Relaxed surfaces of TlV3O8 (Cmcm)

Miller indices refer to the conventional cell with roughly a = 3.6 Å, b = 21.2 Å, c = 8.4 Å. A slab's termination, or an adsorbate's site, needn't be the most stable one. Unless it was free, the lattice is the bulk crystal's, which may come from another functional.

A (021) slab (32 O, 4 Tl and 12 V atoms), relaxed in r2SCAN:
48
Lattice="3.5343 0 0 -1.7672 13.5452 0 0 0 27.763" pbc="T T F"
O 1.767 13.474 7.025
O 0 3.922 7.894
Tl 1.767 6.302 8.46
V 1.767 13.38 8.586
O 1.767 11.264 8.733
O 0 9.218 8.945
O 0 1.514 9.13
O 0 12.951 9.074
V 0 10.797 9.233
V 0 3.29 9.361
O 1.767 3.324 9.894
O 0 5.311 10.089
O 0 10.938 10.929
O 1.767 12.87 11.152
V 0 12.854 11.63
O 1.767 1.145 11.736
O 0 3.226 11.749
V 0 5.514 11.813
O 0 7.129 11.949
O 1.767 4.98 12.083
V 1.767 2.812 12.169
Tl 1.767 9.194 12.39
O 0 12.403 13.173
O 1.767 2.778 13.783
O 0 5.297 13.98
O 0 9.217 14.59
Tl 1.767 12.426 15.373
V 0 5.263 15.594
O 0 3.095 15.68
O 1.767 0.946 15.814
V 1.767 2.561 15.95
O 1.767 4.849 16.014
O 0 6.93 16.027
V 0 8.766 16.133
O 1.767 8.75 16.611
O 0 10.682 16.834
O 1.767 2.764 17.674
O 0 4.751 17.869
V 1.767 4.785 18.402
V 0 10.823 18.53
O 1.767 6.561 18.633
O 0 8.669 18.689
O 0 12.402 18.818
O 1.767 10.356 19.03
V 1.767 8.24 19.177
Tl 0 1.773 19.303
O 1.767 4.152 19.869
O 1.767 8.146 20.738

A (131) slab (64 O, 8 Tl and 24 V atoms), relaxed in r2SCAN with the first 36 atoms held:
96
Lattice="9.3052 0 0 2.0136 11.551 0 0 0 25.9811" pbc="T T F"
Tl 4.676 2.654 10.876
O 1.965 5.935 11.185
V 7.86 5.278 11.44
O 6.018 11.531 11.428
V 9.999 7.808 11.487
V 5.347 7.908 11.534
O 8.792 8.936 11.468
O 9.328 4.184 11.593
O 6.554 6.78 11.553
V 7.486 10.437 11.581
O 4.075 9.78 11.836
Tl 8.657 1.51 12.145
O 2.403 3.452 12.329
O 1.902 8.515 12.366
V 1.491 4.766 12.532
O 8.398 11.434 12.461
O 9.328 6.561 12.708
O 6.618 9.337 12.781
O 7.386 4.99 13.2
O 4.676 7.766 13.273
V 3.207 9.561 13.449
O 5.606 2.893 13.52
O 2.797 5.812 13.615
O 2.296 10.876 13.652
Tl 3.333 1.266 13.836
O 9.928 4.547 14.146
V 6.517 3.89 14.401
V 8.657 6.42 14.447
O 7.449 7.548 14.429
O 4.676 10.143 14.388
O 5.212 5.391 14.513
V 4.004 6.52 14.494
V 6.144 9.049 14.541
O 7.986 2.796 14.553
O 2.733 8.392 14.796
Tl 7.315 0.122 15.105
O 3.36 0.451 6.247
O 10.298 7.766 7.318
O 5.977 9.539 7.298
O 5.853 0.213 7.383
O 8.452 5.766 7.402
V 6.13 11.297 7.441
Tl 6.202 4.522 7.8
O 10.356 10.278 8.01
V 9.334 6.772 8.303
O 5.88 6.925 8.317
O 3.261 7.466 8.283
V 2.22 8.874 8.537
O 8.132 8.257 8.565
V 6.47 8.4 8.586
V 9.143 11.389 8.574
O 1.457 5.606 8.7
O 3.292 0.115 8.944
O 7.83 1.235 9.037
Tl 0.652 3.094 9.093
O 3.343 9.923 9.284
O 3.853 4.837 9.371
V 2.898 6.125 9.547
O 10.677 8.149 9.803
O 8.195 10.814 9.903
O 6.008 9.091 10.201
O 8.75 6.358 10.259
O 6.945 4.283 10.54
V 4.487 10.994 10.485
O 4.116 7.206 10.7
O 1.521 0.682 10.855
O 1.163 2.095 15.126
O 9.888 7.121 15.282
O 7.058 10.044 15.441
V 9.517 3.333 15.496
O 5.254 7.969 15.722
O 7.996 5.236 15.78
O 5.809 3.513 16.078
O 3.327 6.178 16.178
V 1.8 8.202 16.435
O 10.151 9.49 16.61
O 1.356 4.404 16.698
O 4.16 1.541 16.944
Tl 4.046 11.233 16.888
O 8.698 2.661 17.037
O 3.242 8.721 17.281
V 4.861 2.939 17.407
V 2.479 5.453 17.444
V 7.534 5.927 17.395
O 5.872 6.07 17.416
O 1.438 6.861 17.699
O 8.124 7.402 17.664
V 4.67 7.555 17.678
O 3.648 4.049 17.972
Tl 7.801 9.805 18.181
V 7.874 3.03 18.54
O 6.137 2.564 18.598
O 5.552 8.561 18.579
O 8.027 4.789 18.684
O 3.706 6.562 18.664
O 8.63 2.325 19.734

A (111) slab (64 O, 8 Tl and 24 V atoms), relaxed in r2SCAN with the first 40 atoms held:
96
Lattice="9.3052 0 0 0.6712 10.5853 0 0 0 28.287" pbc="T T F"
O 4.701 3.012 11.722
Tl 6.643 9.961 11.682
O 9.417 3.918 11.891
V 3.459 7.284 11.874
O 4.765 5.811 12.186
O 9.353 6.725 12.303
O 4.37 8.487 12.441
V 5.972 4.733 12.52
V 1.319 4.842 12.537
O 2.921 1.088 12.616
O 7.243 2.851 12.754
O 2.527 3.764 12.87
V 3.832 2.291 13.182
O 7.18 5.658 13.166
O 2.591 6.563 13.334
Tl 1.319 10.199 13.374
O 5.301 1.284 13.635
O 7.574 8.284 13.74
V 8.485 6.965 13.913
O 5.301 3.878 14.041
O 0.648 5.193 14.246
V 6.769 2.105 14.374
O 7.681 0.786 14.546
O 0.648 7.787 14.652
Tl 5.301 9.456 14.913
O 3.358 2.507 14.953
O 8.075 3.413 15.121
V 2.117 6.779 15.104
O 3.422 5.306 15.417
O 8.011 6.22 15.533
O 3.028 7.982 15.671
O 1.579 0.583 15.846
V 4.63 4.228 15.75
V 9.282 4.337 15.767
O 5.901 2.346 15.984
O 1.185 3.259 16.1
V 2.49 1.786 16.413
O 5.837 5.153 16.396
O 1.248 6.059 16.564
Tl 9.282 9.695 16.605
O 1.304 7.12 6.275
O 3.794 7.183 7.468
V 2.043 6.801 7.634
O 1.855 5.077 8.019
Tl 6.536 0.22 8.053
O 6.331 6.01 8.439
O 6.233 3.391 8.529
O 5.79 8.719 8.637
V 5.093 7.241 8.681
O 1.223 7.603 8.951
O 4.463 1.504 9.168
V 7.486 4.905 9.39
O 8.514 3.464 9.508
O 4.079 4.282 9.525
V 2.404 4.393 9.576
V 5.261 2.8 9.773
O 1.856 2.894 9.772
O 8.58 6.105 9.84
Tl 2.177 0.386 9.991
O 4.236 7.129 10.154
O 6.728 1.776 10.461
V 9.756 7.48 10.641
O 8.823 8.776 10.649
O 6.621 4.541 10.797
O 1.985 5.547 10.907
V 8.166 2.559 11.13
O 9.135 1.288 11.303
O 2.017 8.183 11.335
O 3.932 0.887 16.952
O 6.12 7.783 16.984
V 7.088 6.512 17.157
O 3.964 3.524 17.38
O 8.633 4.53 17.49
O 6.431 0.295 17.638
V 5.498 1.591 17.646
O 8.526 7.294 17.826
O 1.713 1.941 18.133
Tl 3.773 8.684 18.296
O 6.675 2.966 18.447
O 4.093 6.177 18.515
V 0.688 6.27 18.514
V 3.545 4.677 18.711
O 1.871 4.788 18.762
O 6.74 5.607 18.779
V 7.768 4.166 18.897
O 1.486 7.566 19.119
O 4.726 1.467 19.336
V 0.856 1.83 19.606
O 0.159 0.351 19.65
O 8.923 3.061 19.848
O 9.021 5.68 19.758
Tl 8.718 8.851 20.234
O 4.095 3.993 20.268
V 3.906 2.27 20.653
O 2.155 1.887 20.819
O 4.645 1.951 22.012

A (001) slab (64 O, 8 Tl and 24 V atoms), relaxed in r2SCAN with the first 52 atoms held:
96
Lattice="7.0687 0 0 -1.7672 10.4583 0 0 0 32.617" pbc="T T F"
O 1.767 1.588 11.584
O 5.301 1.588 11.584
O 0 8.871 12.425
O 3.534 8.871 12.425
V 1.767 2.864 12.569
V 5.301 2.864 12.569
O 0 3.35 12.782
O 3.534 3.35 12.782
O 0 6.187 12.851
O 3.534 6.187 12.851
O 1.767 1.938 14.157
O 5.301 1.938 14.157
O 1.767 4.563 14.157
O 5.301 4.563 14.157
V 0 5.174 14.157
V 3.534 5.174 14.157
Tl 1.767 10.21 14.157
Tl 5.301 10.21 14.157
O 0 3.35 15.531
O 3.534 3.35 15.531
O 0 6.187 15.462
O 3.534 6.187 15.462
V 1.767 2.864 15.744
V 5.301 2.864 15.744
O 0 8.871 15.888
O 3.534 8.871 15.888
O 1.767 1.588 16.729
O 5.301 1.588 16.729
V 0 7.594 16.873
V 3.534 7.594 16.873
O 1.767 7.108 17.086
O 5.301 7.108 17.086
O 1.767 4.271 17.155
O 5.301 4.271 17.155
Tl 0 0.248 18.46
Tl 3.534 0.248 18.46
V 1.767 5.284 18.46
V 5.301 5.284 18.46
O 0 5.895 18.46
O 3.534 5.895 18.46
O 0 8.52 18.46
O 3.534 8.52 18.46
O 1.767 4.271 19.766
O 5.301 4.271 19.766
O 1.767 7.108 19.835
O 5.301 7.108 19.835
V 0 7.594 20.048
V 3.534 7.594 20.048
O 1.767 1.588 20.192
O 5.301 1.588 20.192
O 0 8.871 21.033
O 3.534 8.871 21.033
O -0.004 8.273 7.137
O 3.603 8.376 7.183
O 1.821 6.716 8.382
O 5.31 6.685 8.385
V 0.034 7.353 8.418
V 3.573 7.402 8.424
O 1.943 3.82 8.672
O 5.169 3.808 8.677
Tl 3.546 1.879 9.145
V 1.809 5.036 9.726
V 5.303 5.03 9.722
O 0.024 5.631 9.659
O 3.557 5.731 9.822
O 0.003 8.432 9.78
O 3.618 8.463 9.811
Tl 0.011 0.094 9.888
O 1.773 4.269 11.219
O 5.319 4.272 11.222
O 1.777 7.164 11.235
O 5.33 7.164 11.263
V -0.066 7.563 11.504
V 3.456 7.561 11.493
V 1.696 2.893 21.115
V 5.231 2.899 21.122
O 0.027 3.292 21.383
O 3.548 3.296 21.354
O 0.015 6.188 21.398
O 3.542 6.186 21.395
Tl 1.79 10.363 22.732
O 1.852 2.029 22.829
O 5.302 1.989 22.813
O 5.324 4.724 22.8
V 0.002 5.419 22.89
V 3.576 5.427 22.894
O 1.79 4.826 22.951
Tl 5.329 8.574 23.471
O -0.128 6.634 23.946
O 3.707 6.65 23.94
V 1.806 3.103 24.198
V 5.334 3.053 24.193
O 0.014 3.738 24.233
O 3.585 3.772 24.233
O 5.297 2.09 25.442
O 1.834 2.172 25.471

A (152) slab (80 O, 10 Tl and 30 V atoms), relaxed in r2SCAN with the first 42 atoms held:
120
Lattice="11.1383 0 0 -5.5309 12.4901 0 0 0 25.8275" pbc="T T F"
O 6.187 9.794 10.835
O 0.363 2.258 11.126
V 0.618 10.398 11.229
V 2.718 7.429 11.349
O -2.821 11.448 11.272
O 1.627 9.096 11.368
O -0.444 12.402 11.495
Tl 2.823 3.525 11.634
O 3.944 6.103 11.686
O 7.271 1.364 11.854
Tl 8.392 3.941 11.906
O 6.128 7.555 12.045
V 8.497 0.038 12.192
O 4.057 10.86 12.172
O -2.634 8.509 12.268
V 5.066 9.559 12.312
O -0.287 5.208 12.415
O -0.503 10.162 12.706
V -1.73 12.136 12.792
O 5.932 4.917 12.862
O 1.761 7.015 12.872
O 3.039 1.057 12.966
V 5.171 6.327 13.036
O 1.68 11.448 12.956
O 3.944 8.301 13.122
O 9.259 0.765 13.413
V -1.625 8.905 13.516
V 0.475 5.935 13.636
O 6.075 9.954 13.56
O -0.616 7.603 13.655
O -2.687 10.908 13.782
Tl 0.58 2.032 13.922
O 1.701 4.609 13.973
O -0.503 12.361 14.141
Tl 6.149 2.448 14.193
O 3.885 6.062 14.332
O 1.814 9.367 14.459
V 0.723 11.035 14.479
O 6.262 7.016 14.555
V 2.823 8.065 14.599
O 8.609 3.715 14.702
O -2.746 8.669 14.993
O 1.792 3.499 6.684
O 3.384 1.147 6.919
O 7.969 3.091 7.039
Tl 1.977 7.855 7.184
O -1.24 10.641 7.36
V 2.239 2.399 7.747
O 4.357 8.406 7.719
O 1.752 10.35 7.837
O 8.402 0.435 7.861
V -1.566 12.348 7.915
O -0.813 7.942 8.067
V 8.219 2.143 8.287
O 6.348 10.087 8.403
O 0.755 1.689 8.501
V -1.381 9.355 8.596
V 2.577 11.391 8.763
O -2.921 11.976 8.78
O 3.13 3.169 8.932
O 5.129 0.444 8.962
V 5.123 9.081 8.978
Tl 5.242 4.624 9.091
O 9.612 2.74 9.209
O 3.995 10.644 9.163
O 6.846 2.282 9.352
Tl -0.421 5.501 9.437
O 6.241 7.586 9.421
O -2.772 9.113 9.582
V -0.336 1.494 9.915
O -0.337 9.935 9.896
O 1.904 6.752 10.117
V -3.939 11.086 10.09
O -5.039 12.296 10.163
O 1.672 11.62 10.322
O 8.224 6.399 10.591
O 3.975 8.48 10.615
O 9.393 0.586 10.711
V 5.936 1.28 10.658
V 7.359 7.761 10.712
O 5.056 2.528 11.154
O 3.916 3.445 14.674
O -0.421 5.387 15.117
V -3.918 10.702 15.115
V 3.036 4.693 15.17
O -0.534 9.984 15.212
O -4.783 12.064 15.237
O 1.769 6.843 15.506
O -2.659 6.167 15.665
V 7.38 7.377 15.738
O 1.537 11.711 15.71
V -1.83 4.479 15.913
O 3.778 8.528 15.931
O 6.213 9.35 16.245
Tl 9.393 0.473 16.391
O -2.8 10.877 16.406
O 2.126 3.691 16.476
O -0.64 3.233 16.619
Tl 3.73 1.349 16.737
O -0.554 7.819 16.664
V -1.682 9.383 16.85
O 5.842 2.805 16.895
O 3.843 5.529 16.865
O 6.362 6.487 17.048
V 0.864 7.073 17.064
V 4.822 9.108 17.232
O 8.217 4.284 17.326
O -2.907 8.377 17.425
V 0.753 3.83 17.54
O 4.254 10.521 17.761
V 5.007 6.115 17.913
O 0.57 5.538 17.967
O 1.689 8.113 17.99
V 6.733 3.574 18.08
O -0.916 10.057 18.109
O 4.681 7.822 18.467
Tl 1.464 10.608 18.643
O 1.003 2.882 18.788
O 5.587 4.827 18.908
O 7.18 2.475 19.144

A (130) slab (64 O, 8 Tl and 24 V atoms), relaxed in r2SCAN with the first 38 atoms held:
96
Lattice="8.6079 0 0 0 11.7252 0 0 0 27.2925" pbc="T T F"
O 6.456 4.126 11.37
O 2.152 8.454 11.583
O 5.151 8.715 11.715
O 7.761 8.715 11.715
V 4.868 4.951 11.789
V 8.043 4.951 11.789
Tl 6.456 1.377 11.958
Tl 2.152 1.819 12.182
O 0.847 6.206 12.425
O 3.457 6.206 12.425
V 0.565 9.97 12.351
V 3.739 9.97 12.351
O 6.456 6.467 12.557
O 2.152 10.795 12.77
V 2.152 7.11 12.883
O 4.725 11.108 12.928
O 8.187 11.108 12.928
O 5.082 4.586 13.585
O 7.83 4.586 13.585
O 0.778 8.737 13.708
O 3.526 8.737 13.708
O 0.421 2.215 14.364
O 3.883 2.215 14.364
V 6.456 6.213 14.409
O 6.456 2.528 14.523
O 2.152 6.856 14.735
V 4.868 3.353 14.941
V 8.043 3.353 14.941
O 5.151 7.117 14.868
O 7.761 7.117 14.868
Tl 6.456 11.504 15.11
Tl 2.152 0.221 15.335
V 0.565 8.372 15.504
V 3.739 8.372 15.504
O 0.847 4.608 15.577
O 3.457 4.608 15.577
O 6.456 4.869 15.71
O 2.152 9.197 15.922
O 5.308 7.632 7.275
O 7.825 7.6 7.366
V 6.436 8.831 7.922
O 7.823 10.123 7.911
O 5.232 10.163 7.919
O 0.483 5.226 8.074
O 3.926 5.245 8.087
O 6.5 5.597 8.358
O 2.014 9.956 8.444
O 0.649 0.676 8.59
Tl 2.347 2.924 8.605
V 4.917 6.379 8.594
V 8.186 6.434 8.603
O 4.013 0.887 8.848
Tl 6.825 3.138 8.785
V 0.515 10.799 8.835
O 3.556 7.778 9.19
O 0.947 7.662 9.322
V 4.695 11.186 9.298
O 6.442 8.277 9.48
V 2.246 8.619 9.698
O 6.093 11.549 10.071
O 5.096 6.202 10.457
O 7.812 6.202 10.472
O 3.611 10.328 10.535
O 0.585 10.431 10.561
O 0.4 3.801 11.193
O 3.89 3.808 11.215
V 6.458 7.783 11.326
V 2.173 5.512 16.068
O 4.745 9.499 16.072
O 8.158 9.483 16.054
O 4.892 2.633 16.652
O 7.907 2.967 16.755
O 0.774 7.103 16.819
O 3.447 7.113 16.819
O 0.062 0.478 17.422
V 6.619 5.313 17.601
O 5.763 6.737 17.792
O 2.17 4.951 17.874
O 4.269 0.506 18.047
V 8.157 1.88 18.057
V 4.881 1.997 18.24
O 5.826 4.199 18.416
Tl 6.394 10.012 18.434
O 8.137 5.532 18.557
V 0.542 7.015 18.568
V 4.017 7.166 18.722
O 6.572 1.621 18.816
Tl 2.338 10.119 18.916
O 0.832 2.554 19.034
O 8.244 8.271 19.011
O 2.119 7.389 19.146
O 3.665 2.798 19.247
V 2.167 3.77 19.169
O 4.44 8.709 19.231
O 4.3 6.083 19.846
O 1.939 4.509 20.536

A (112) slab (64 O, 8 Tl and 24 V atoms), relaxed in r2SCAN with the first 46 atoms held:
96
Lattice="10.6065 0 0 -1.1777 11.0759 0 0 0 28.2202" pbc="T T F"
O 6.101 1.307 11.67
O 1.617 2.972 11.653
O 4.205 3.247 11.993
V 6.899 6.773 12.03
V 4.327 8.861 12.086
O 8.747 1.257 12.286
O 2.715 5.285 12.325
V 7.488 0.358 12.74
Tl 9.773 3.839 12.724
O 5.512 5.529 12.736
O 0.682 7.128 12.697
V 2.529 1.835 12.771
O 8.158 6.141 12.815
O 3.328 7.74 12.776
Tl -0.933 9.429 12.788
O 1.271 0.936 13.226
O 6.125 7.984 13.187
V 4.513 4.408 13.426
V 1.94 6.496 13.482
O 4.635 10.021 13.519
O 3.917 0.886 13.842
O 7.223 10.297 13.859
O 2.715 3.149 14.055
O 6.714 1.237 14.166
O 5.512 3.5 14.379
O 1.028 5.165 14.361
O 3.616 5.44 14.701
V 6.311 8.966 14.738
V 3.738 11.054 14.794
O 8.158 3.45 14.994
O 2.126 7.478 15.033
V 6.899 2.551 15.449
Tl 9.184 6.032 15.432
O 4.923 7.722 15.444
O 0.093 9.321 15.405
Tl 10.263 0.547 15.496
V 1.94 4.029 15.48
O 7.569 8.334 15.523
O 2.739 9.933 15.485
O 0.682 3.129 15.935
O 5.537 10.177 15.895
V 3.924 6.601 16.134
O 5.224 1.139 16.228
V 1.352 8.689 16.19
O 7.812 1.414 16.568
O 3.328 3.079 16.55
O 4.073 2.707 7.017
O 5.308 6.715 8.191
V 4.017 2.309 8.539
O 3.837 0.493 8.679
O 6.828 9.28 8.779
O 2.69 3.108 9.326
O 5.508 2.813 9.352
V 5.132 6.401 9.726
Tl -0.379 7.436 9.706
Tl -0.081 1.678 9.762
O 0.822 9.851 9.852
O 3.768 5.347 9.967
V 2.153 10.732 10.126
O 1.042 5.126 10.22
V 7.301 9.518 10.281
O 8.648 10.5 10.308
O 6.64 5.846 10.45
V 2.381 4.391 10.7
O 5.085 7.853 10.791
O 3.318 9.707 10.986
V 5.81 2.83 11.126
O 7.89 8.023 11.125
O 3.051 0.848 11.285
O 6.041 10.174 11.428
O 7.165 3.596 11.503
O 2.264 0.79 16.717
O 2.21 5.288 16.792
O 6.378 3.538 16.935
V 3.619 1.556 17.094
O 0.361 7.439 17.095
O 4.933 5.755 17.234
O 3.166 7.609 17.43
V 5.87 11.071 17.52
O 1.611 9.615 17.771
O -0.397 4.961 17.913
V 0.95 5.943 17.939
O 7.209 10.336 18
V 6.098 4.729 18.094
O 4.483 10.115 18.253
O 7.429 5.61 18.368
Tl 9.51 2.708 18.459
Tl 8.63 8.026 18.515
V 3.119 9.061 18.494
O 6.739 1.278 18.895
O 3.921 1.573 18.868
O 1.423 6.182 19.441
O 5.592 3.893 19.542
V 5.412 2.077 19.681
O 2.943 8.747 20.029
O 5.356 1.679 21.204
